Relaxed structures: Lu4Hf3O12

In Lu4Hf3O12, one O atom in 24 (site 6 of 6) was replaced by P, S or Se. All runs used one cell of 38 atoms, in which the atoms and the lattice relaxed.

Lu4Hf3O12 (P-1), relaxed in HSE06:
{"group": "P-1", "cell": {"a": 6.244, "b": 6.271, "c": 6.458, "alpha": 99.89, "beta": 98.68, "gamma": 99.52}, "sites": [["Hf", "1a", 0, 0, 0], ["Hf", "2i", 0.1509, 0.6034, 0.3301], ["Lu", "2i", 0.3061, 0.1347, 0.6108], ["Lu", "2i", 0.3881, 0.6991, 0.8666], ["O", "2i", 0.027, 0.6778, 0.8842], ["O", "2i", 0.0822, 0.9167, 0.3062], ["O", "2i", 0.1716, 0.4269, 0.5742], ["O", "2i", 0.3152, 0.0692, 0.9405], ["O", "2i", 0.4134, 0.8112, 0.5677], ["O", "2i", 0.414, 0.5825, 0.1791]]}

Lu4Hf3O12 (P-1), relaxed in PBEsol:
{"group": "P-1", "cell": {"a": 6.214, "b": 6.239, "c": 6.408, "alpha": 99.8, "beta": 98.77, "gamma": 99.5}, "sites": [["Hf", "1a", 0, 0, 0], ["Hf", "2i", 0.1507, 0.6052, 0.3288], ["Lu", "2i", 0.3065, 0.1352, 0.6121], ["Lu", "2i", 0.3871, 0.6983, 0.866], ["O", "2i", 0.0287, 0.6766, 0.8882], ["O", "2i", 0.0813, 0.9195, 0.3086], ["O", "2i", 0.1724, 0.4275, 0.574], ["O", "2i", 0.3165, 0.0693, 0.9409], ["O", "2i", 0.415, 0.8119, 0.5677], ["O", "2i", 0.4151, 0.5809, 0.1787]]}

Lu4Hf3O12 (P-1), relaxed in r2SCAN:
{"group": "P-1", "cell": {"a": 6.236, "b": 6.259, "c": 6.438, "alpha": 99.86, "beta": 98.75, "gamma": 99.48}, "sites": [["Hf", "1a", 0, 0, 0], ["Hf", "2i", 0.1509, 0.6039, 0.3291], ["Lu", "2i", 0.3063, 0.1348, 0.6112], ["Lu", "2i", 0.3882, 0.6986, 0.8662], ["O", "2i", 0.0283, 0.6771, 0.8863], ["O", "2i", 0.0822, 0.9184, 0.3075], ["O", "2i", 0.1721, 0.4267, 0.5736], ["O", "2i", 0.3157, 0.0699, 0.941], ["O", "2i", 0.4142, 0.5813, 0.1787], ["O", "2i", 0.4149, 0.8116, 0.5681]]}

Lu4Hf3O12 (P-1), relaxed in r2SCAN+rVV10:
{"group": "P-1", "cell": {"a": 6.223, "b": 6.244, "c": 6.408, "alpha": 99.82, "beta": 98.79, "gamma": 99.49}, "sites": [["Hf", "1a", 0, 0, 0], ["Hf", "2i", 0.1503, 0.6045, 0.3278], ["Lu", "2i", 0.3062, 0.135, 0.6113], ["Lu", "2i", 0.3882, 0.6983, 0.8659], ["O", "2i", 0.0292, 0.6765, 0.889], ["O", "2i", 0.0816, 0.9197, 0.3084], ["O", "2i", 0.172, 0.4268, 0.5731], ["O", "2i", 0.316, 0.0698, 0.9414], ["O", "2i", 0.4146, 0.5804, 0.1787], ["O", "2i", 0.4149, 0.8117, 0.5677]]}

P substituting for O (site 6 of 6) in Lu4Hf3O12 (P-1), 1 in 24, spin-polarized, relaxed in HSE06:
38
Lattice="5.2796 6.1741 -0.1313 2.0827 -4.8139 -6.4066 -5.2007 1.2896 -6.386" pbc="T T T"
O 2.466 1.712 -11.037
Lu 0.266 1.423 -10.64
O 1.117 -0.548 -10.302
O -0.224 -2.839 -10.073
O -3.075 -1.556 -9.084
P -1.293 0.484 -8.904
Lu 3.233 2.695 -8.945
Hf 0.081 4.232 -8.676
Hf 0.916 -1.83 -8.629
O 0.948 2.345 -8.488
O -0.77 -2.192 -7.483
Lu 3.89 -0.339 -7.344
O 0.6 5.666 -7.29
O 1.628 -0.532 -7.216
Lu -2.494 -0.415 -6.946
O -3.265 1.809 -6.835
O 2.975 1.772 -6.826
Hf 1.009 1.294 -6.496
O 5.396 0.889 -6.282
O -0.944 0.804 -5.824
O 0.484 3.129 -5.751
Lu 4.447 2.989 -5.666
O 1.449 -3.045 -5.557
Lu -1.813 2.969 -5.614
O 3.883 -1.439 -5.419
O 2.889 4.606 -5.256
O 1.462 0.41 -4.506
Hf 2.093 -1.55 -4.361
Hf 1.061 4.53 -4.319
Lu -1.201 -0.011 -3.811
O 4.142 1.908 -3.767
O 5.258 4.347 -3.825
O 1.046 3.183 -2.756
O 2.211 5.57 -2.836
Lu 2.23 1.391 -2.569
O -0.359 1.017 -1.971
O 3.474 2.77 -1.28
Hf -0.027 0.081 -0.123

P substituting for O (site 6 of 6) in Lu4Hf3O12 (P-1), 1 in 24, spin-polarized, relaxed in PBEsol:
38
Lattice="5.2477 6.1324 -0.1582 2.0933 -4.7725 -6.3657 -5.1364 1.282 -6.3183" pbc="T T T"
O 2.492 1.726 -10.959
Lu 0.299 1.418 -10.596
O 1.151 -0.537 -10.265
O -0.219 -2.806 -10.014
O -3 -1.509 -8.946
Lu 3.25 2.677 -8.894
P -1.154 0.504 -8.776
Hf 0.931 -1.793 -8.589
Hf 0.11 4.205 -8.606
O 0.99 2.323 -8.479
O -0.735 -2.166 -7.416
Lu 3.885 -0.334 -7.317
O 0.624 5.616 -7.202
O 1.669 -0.565 -7.132
Lu -2.449 -0.417 -6.897
O -3.202 1.796 -6.797
O 2.97 1.763 -6.803
Hf 0.992 1.27 -6.516
O 5.374 0.909 -6.282
O -0.921 0.797 -5.751
O 0.5 3.109 -5.762
Lu -1.764 2.944 -5.577
Lu 4.447 2.977 -5.643
O 1.473 -3.019 -5.482
O 3.902 -1.4 -5.38
O 2.904 4.571 -5.246
O 1.468 0.403 -4.456
Hf 2.131 -1.522 -4.307
Hf 1.078 4.508 -4.32
Lu -1.174 -0.011 -3.771
O 4.099 1.887 -3.764
O 5.237 4.309 -3.809
O 1.046 3.166 -2.756
O 2.227 5.531 -2.83
Lu 2.223 1.381 -2.562
O -0.353 1.021 -1.96
O 3.444 2.768 -1.281
Hf -0.025 0.09 -0.119

P substituting for O (site 6 of 6) in Lu4Hf3O12 (P-1), 1 in 24, spin-polarized, relaxed in r2SCAN:
38
Lattice="5.2751 6.1645 -0.1387 2.0836 -4.8006 -6.3875 -5.1823 1.2838 -6.3585" pbc="T T T"
O 2.479 1.724 -10.994
Lu 0.278 1.425 -10.608
O 1.126 -0.542 -10.279
O -0.23 -2.828 -10.046
O -3.055 -1.552 -9.037
P -1.264 0.497 -8.863
Lu 3.239 2.687 -8.919
Hf 0.92 -1.823 -8.607
Hf 0.092 4.223 -8.641
O 0.964 2.335 -8.479
O -0.762 -2.182 -7.453
Lu 3.894 -0.338 -7.328
O 1.641 -0.544 -7.182
O 0.617 5.646 -7.248
Lu -2.474 -0.426 -6.93
O -3.245 1.806 -6.814
O 2.978 1.772 -6.807
Hf 1.009 1.287 -6.486
O 5.394 0.892 -6.275
O -0.938 0.797 -5.798
O 0.486 3.127 -5.754
Lu 4.451 2.987 -5.651
Lu -1.799 2.962 -5.596
O 1.451 -3.035 -5.532
O 3.886 -1.432 -5.405
O 2.898 4.591 -5.249
O 1.461 0.417 -4.486
Hf 2.102 -1.538 -4.342
Hf 1.07 4.525 -4.318
Lu -1.195 -0.012 -3.797
O 4.125 1.907 -3.763
O 5.253 4.342 -3.811
O 1.052 3.178 -2.756
O 2.226 5.559 -2.828
Lu 2.225 1.391 -2.563
O -0.353 1.014 -1.97
O 3.466 2.776 -1.276
Hf -0.022 0.082 -0.118

P substituting for O (site 6 of 6) in Lu4Hf3O12 (P-1), 1 in 24, spin-polarized, relaxed in r2SCAN+rVV10:
38
Lattice="5.2634 6.1452 -0.1474 2.0866 -4.7825 -6.3645 -5.158 1.2786 -6.325" pbc="T T T"
O 2.492 1.731 -10.955
Lu 0.292 1.423 -10.576
O 1.141 -0.537 -10.25
O -0.228 -2.813 -10.01
O -3.031 -1.537 -8.979
Lu 3.243 2.678 -8.89
P -1.216 0.501 -8.808
Hf 0.924 -1.808 -8.577
Hf 0.105 4.207 -8.601
O 0.98 2.322 -8.463
O -0.752 -2.17 -7.418
Lu 3.894 -0.337 -7.309
O 0.627 5.619 -7.202
O 1.655 -0.56 -7.134
Lu -2.455 -0.433 -6.903
O -3.223 1.798 -6.79
O 2.976 1.765 -6.787
Hf 1.007 1.275 -6.473
O 5.388 0.898 -6.269
O -0.929 0.793 -5.766
O 0.492 3.119 -5.753
Lu -1.784 2.951 -5.576
Lu 4.449 2.979 -5.634
O 1.457 -3.024 -5.501
O 3.89 -1.419 -5.384
O 2.904 4.573 -5.234
O 1.461 0.418 -4.465
Hf 2.112 -1.529 -4.323
Hf 1.077 4.513 -4.315
Lu -1.185 -0.012 -3.774
O 4.11 1.899 -3.755
O 5.247 4.328 -3.799
O 1.052 3.171 -2.754
O 2.23 5.541 -2.822
Lu 2.22 1.386 -2.558
O -0.349 1.018 -1.962
O 3.454 2.774 -1.274
Hf -0.019 0.082 -0.113

S substituting for O (site 6 of 6) in Lu4Hf3O12 (P-1), 1 in 24, relaxed in HSE06:
38
Lattice="5.2776 6.2283 -0.1044 2.0484 -4.8546 -6.3551 -5.2149 1.2878 -6.3582" pbc="T T T"
O 2.41 1.724 -10.918
Lu 0.21 1.448 -10.485
O 1.038 -0.538 -10.154
O -0.225 -2.888 -9.995
O -3.171 -1.684 -9.078
S -1.51 0.584 -8.938
Lu 3.201 2.698 -8.87
Hf 0.059 4.244 -8.598
Hf 0.933 -1.897 -8.548
O 0.895 2.33 -8.383
O -0.813 -2.154 -7.455
Lu 3.87 -0.333 -7.26
O 1.577 -0.502 -7.188
O 0.625 5.687 -7.216
Lu -2.45 -0.481 -6.972
O -3.274 1.818 -6.784
O 2.977 1.799 -6.762
Hf 1.011 1.313 -6.405
O 5.378 0.886 -6.176
O -0.948 0.781 -5.855
O 0.445 3.145 -5.659
O 1.425 -3.06 -5.572
Lu -1.844 2.999 -5.57
Lu 4.441 3.02 -5.609
O 3.839 -1.467 -5.366
O 2.864 4.647 -5.223
O 1.432 0.397 -4.457
Hf 2.056 -1.599 -4.31
Hf 1.038 4.579 -4.278
Lu -1.194 -0.02 -3.821
O 5.24 4.39 -3.774
O 4.133 1.973 -3.726
O 2.213 5.61 -2.809
O 1.044 3.222 -2.724
Lu 2.217 1.423 -2.525
O -0.329 0.996 -1.969
O 3.458 2.813 -1.234
Hf -0.001 0.05 -0.106

S substituting for O (site 6 of 6) in Lu4Hf3O12 (P-1), 1 in 24, relaxed in PBEsol:
38
Lattice="5.2497 6.1914 -0.1176 2.0485 -4.8209 -6.3133 -5.1682 1.2784 -6.3009" pbc="T T T"
O 2.416 1.735 -10.835
Lu 0.221 1.437 -10.436
O 1.047 -0.534 -10.1
O -0.23 -2.869 -9.936
O -3.119 -1.652 -8.962
S -1.442 0.59 -8.843
Lu 3.199 2.679 -8.805
Hf 0.94 -1.886 -8.501
Hf 0.074 4.207 -8.53
O 0.919 2.304 -8.349
O -0.79 -2.141 -7.395
Lu 3.854 -0.332 -7.226
O 1.593 -0.514 -7.127
O 0.633 5.634 -7.131
Lu -2.431 -0.494 -6.928
O -3.227 1.802 -6.742
O 2.977 1.793 -6.719
Hf 1.013 1.301 -6.375
O 5.351 0.898 -6.164
O -0.937 0.774 -5.807
O 0.447 3.136 -5.652
Lu 4.443 3.01 -5.576
O 1.442 -3.034 -5.519
Lu -1.811 2.978 -5.531
O 3.847 -1.434 -5.324
O 2.872 4.61 -5.197
O 1.433 0.404 -4.418
Hf 2.071 -1.571 -4.262
Hf 1.044 4.563 -4.265
Lu -1.183 -0.023 -3.797
O 5.221 4.36 -3.752
O 4.096 1.955 -3.714
O 2.222 5.578 -2.795
O 1.047 3.207 -2.717
Lu 2.204 1.41 -2.508
O -0.314 0.989 -1.969
O 3.428 2.805 -1.229
Hf 0.002 0.052 -0.102

S substituting for O (site 6 of 6) in Lu4Hf3O12 (P-1), 1 in 24, relaxed in r2SCAN:
38
Lattice="5.2726 6.2184 -0.1118 2.0495 -4.8416 -6.3378 -5.1979 1.2836 -6.334" pbc="T T T"
O 2.419 1.737 -10.882
Lu 0.218 1.447 -10.463
O 1.044 -0.532 -10.133
O -0.231 -2.879 -9.974
O -3.148 -1.674 -9.031
S -1.482 0.59 -8.897
Lu 3.205 2.691 -8.845
Hf 0.068 4.233 -8.568
Hf 0.937 -1.892 -8.528
O 0.909 2.321 -8.372
O -0.802 -2.15 -7.428
O 1.587 -0.507 -7.164
Lu 3.871 -0.331 -7.248
O 0.638 5.667 -7.178
Lu -2.438 -0.493 -6.956
O -3.257 1.818 -6.763
O 2.981 1.8 -6.743
Hf 1.015 1.309 -6.39
O 5.374 0.891 -6.173
O -0.943 0.775 -5.835
O 0.445 3.145 -5.661
O 1.429 -3.048 -5.552
Lu -1.832 2.993 -5.554
Lu 4.445 3.019 -5.596
O 3.843 -1.455 -5.353
O 2.872 4.632 -5.216
O 1.434 0.405 -4.44
Hf 2.065 -1.588 -4.292
Hf 1.045 4.575 -4.277
Lu -1.19 -0.021 -3.811
O 5.237 4.385 -3.763
O 4.119 1.971 -3.724
O 2.226 5.601 -2.803
O 1.051 3.218 -2.726
Lu 2.211 1.421 -2.519
O -0.321 0.992 -1.971
O 3.45 2.816 -1.231
Hf 0.002 0.051 -0.102

S substituting for O (site 6 of 6) in Lu4Hf3O12 (P-1), 1 in 24, relaxed in r2SCAN+rVV10:
38
Lattice="5.2589 6.2003 -0.1186 2.0499 -4.8251 -6.3149 -5.1753 1.2796 -6.3037" pbc="T T T"
O 2.425 1.744 -10.841
Lu 0.224 1.443 -10.434
O 1.053 -0.528 -10.103
O -0.23 -2.867 -9.939
O -3.126 -1.66 -8.972
S -1.449 0.592 -8.849
Lu 3.205 2.683 -8.815
Hf 0.941 -1.883 -8.5
Hf 0.075 4.216 -8.528
O 0.92 2.308 -8.351
O -0.79 -2.143 -7.396
Lu 3.867 -0.33 -7.23
O 1.594 -0.514 -7.128
O 0.641 5.641 -7.131
Lu -2.426 -0.5 -6.931
O -3.237 1.81 -6.74
O 2.979 1.796 -6.719
Hf 1.015 1.304 -6.376
O 5.364 0.897 -6.166
O -0.935 0.772 -5.811
O 0.447 3.142 -5.659
Lu 4.443 3.013 -5.578
O 1.437 -3.035 -5.525
Lu -1.819 2.985 -5.534
O 3.845 -1.44 -5.33
O 2.876 4.614 -5.199
O 1.43 0.406 -4.42
Hf 2.069 -1.578 -4.27
Hf 1.048 4.567 -4.273
Lu -1.18 -0.021 -3.795
O 4.102 1.964 -3.715
O 5.229 4.371 -3.749
O 2.229 5.585 -2.797
O 1.05 3.211 -2.724
Lu 2.202 1.415 -2.514
O -0.313 0.992 -1.968
O 3.436 2.813 -1.229
Hf 0.004 0.051 -0.099

Se substituting for O (site 6 of 6) in Lu4Hf3O12 (P-1), 1 in 24, relaxed in HSE06:
38
Lattice="5.3205 6.2379 -0.1335 2.0619 -4.8302 -6.3874 -5.2079 1.2771 -6.3736" pbc="T T T"
O 2.497 1.748 -11
Lu 0.338 1.517 -10.577
O 1.096 -0.509 -10.267
O -0.237 -2.844 -10.05
O -3.164 -1.651 -9.087
Se -1.318 0.528 -8.922
Lu 3.248 2.725 -8.911
Hf 0.108 4.266 -8.655
Hf 0.909 -1.84 -8.614
O 0.984 2.379 -8.448
O -0.799 -2.185 -7.469
Lu 3.893 -0.318 -7.305
O 0.648 5.702 -7.265
O 1.594 -0.492 -7.237
Lu -2.487 -0.469 -6.945
O -3.266 1.801 -6.84
O 3.003 1.797 -6.787
Hf 1.037 1.312 -6.432
O 5.429 0.91 -6.252
O -0.935 0.784 -5.827
Lu 4.475 3.04 -5.658
O 0.485 3.144 -5.707
O 1.423 -3.067 -5.562
Lu -1.824 2.991 -5.608
O 3.835 -1.478 -5.435
O 2.9 4.65 -5.255
O 1.501 0.405 -4.489
Hf 2.079 -1.597 -4.339
Hf 1.073 4.566 -4.304
Lu -1.224 -0.017 -3.81
O 4.18 1.994 -3.767
O 5.288 4.424 -3.82
O 2.239 5.606 -2.828
O 1.053 3.215 -2.745
Lu 2.267 1.444 -2.565
O -0.367 1.022 -1.977
O 3.491 2.814 -1.267
Hf -0.015 0.077 -0.146

Se substituting for O (site 6 of 6) in Lu4Hf3O12 (P-1), 1 in 24, relaxed in PBEsol:
38
Lattice="5.2902 6.1961 -0.161 2.0716 -4.7869 -6.3435 -5.1482 1.2725 -6.3078" pbc="T T T"
O 2.507 1.763 -10.926
Lu 0.346 1.495 -10.551
O 1.122 -0.502 -10.218
O -0.237 -2.813 -9.991
O -3.089 -1.592 -8.945
Lu 3.255 2.711 -8.857
Se -1.203 0.552 -8.787
Hf 0.923 -1.816 -8.568
Hf 0.134 4.232 -8.594
O 1.029 2.367 -8.426
O -0.763 -2.168 -7.402
Lu 3.886 -0.309 -7.279
O 1.632 -0.511 -7.166
O 0.66 5.651 -7.182
Lu -2.46 -0.484 -6.898
O -3.206 1.79 -6.799
O 3.004 1.795 -6.753
Hf 1.037 1.3 -6.426
O 5.407 0.94 -6.261
O -0.914 0.778 -5.762
O 0.493 3.134 -5.712
Lu -1.776 2.964 -5.571
Lu 4.487 3.033 -5.633
O 1.464 -3.028 -5.497
O 3.874 -1.407 -5.374
O 2.911 4.611 -5.239
O 1.514 0.411 -4.449
Hf 2.114 -1.56 -4.282
Hf 1.083 4.548 -4.301
Lu -1.208 -0.02 -3.776
O 4.141 1.97 -3.766
O 5.275 4.39 -3.813
O 2.248 5.572 -2.824
O 1.057 3.199 -2.744
Lu 2.254 1.432 -2.558
O -0.352 1.021 -1.975
O 3.462 2.806 -1.27
Hf -0.012 0.081 -0.141

Se substituting for O (site 6 of 6) in Lu4Hf3O12 (P-1), 1 in 24, relaxed in r2SCAN:
38
Lattice="5.3147 6.2267 -0.1448 2.0655 -4.8145 -6.3689 -5.1872 1.2741 -6.3464" pbc="T T T"
O 2.507 1.762 -10.965
Lu 0.344 1.512 -10.561
O 1.107 -0.503 -10.248
O -0.242 -2.831 -10.027
O -3.135 -1.634 -9.033
Se -1.281 0.542 -8.871
Lu 3.253 2.72 -8.889
Hf 0.914 -1.832 -8.595
Hf 0.12 4.255 -8.626
O 1.005 2.375 -8.44
O -0.785 -2.18 -7.44
Lu 3.897 -0.313 -7.295
O 1.61 -0.498 -7.209
O 0.662 5.681 -7.226
Lu -2.472 -0.483 -6.928
O -3.244 1.801 -6.819
O 3.008 1.799 -6.769
Hf 1.042 1.308 -6.42
O 5.427 0.92 -6.255
O -0.927 0.778 -5.801
O 0.487 3.145 -5.713
Lu -1.807 2.982 -5.593
Lu 4.483 3.04 -5.646
O 1.435 -3.051 -5.538
O 3.848 -1.455 -5.416
O 2.908 4.634 -5.25
O 1.506 0.414 -4.471
Hf 2.093 -1.584 -4.318
Hf 1.081 4.562 -4.306
Lu -1.219 -0.018 -3.796
O 4.164 1.99 -3.767
O 5.286 4.419 -3.813
O 2.251 5.597 -2.824
O 1.06 3.211 -2.749
Lu 2.26 1.443 -2.56
O -0.357 1.021 -1.979
O 3.483 2.817 -1.266
Hf -0.011 0.078 -0.142

Se substituting for O (site 6 of 6) in Lu4Hf3O12 (P-1), 1 in 24, relaxed in r2SCAN+rVV10:
38
Lattice="5.2973 6.2063 -0.1569 2.0684 -4.794 -6.3458 -5.1587 1.2732 -6.3152" pbc="T T T"
O 2.511 1.771 -10.93
Lu 0.343 1.503 -10.544
O 1.12 -0.497 -10.218
O -0.239 -2.815 -9.993
O -3.105 -1.611 -8.972
Lu 3.255 2.714 -8.866
Se -1.236 0.553 -8.809
Hf 0.921 -1.817 -8.567
Hf 0.129 4.239 -8.593
O 1.021 2.366 -8.425
O -0.77 -2.169 -7.407
Lu 3.894 -0.309 -7.28
O 1.625 -0.508 -7.169
O 0.666 5.657 -7.186
Lu -2.455 -0.489 -6.902
O -3.218 1.796 -6.795
O 3.004 1.797 -6.751
Hf 1.038 1.305 -6.419
O 5.415 0.934 -6.256
O -0.917 0.777 -5.772
O 0.49 3.142 -5.715
Lu -1.789 2.973 -5.573
Lu 4.481 3.034 -5.632
O 1.451 -3.031 -5.512
O 3.863 -1.42 -5.384
O 2.912 4.616 -5.238
O 1.501 0.414 -4.451
Hf 2.102 -1.569 -4.294
Hf 1.085 4.553 -4.305
Lu -1.203 -0.017 -3.779
O 4.144 1.979 -3.764
O 5.277 4.4 -3.806
O 2.254 5.58 -2.823
O 1.059 3.205 -2.749
Lu 2.245 1.436 -2.557
O -0.345 1.023 -1.976
O 3.466 2.813 -1.267
Hf -0.008 0.078 -0.137
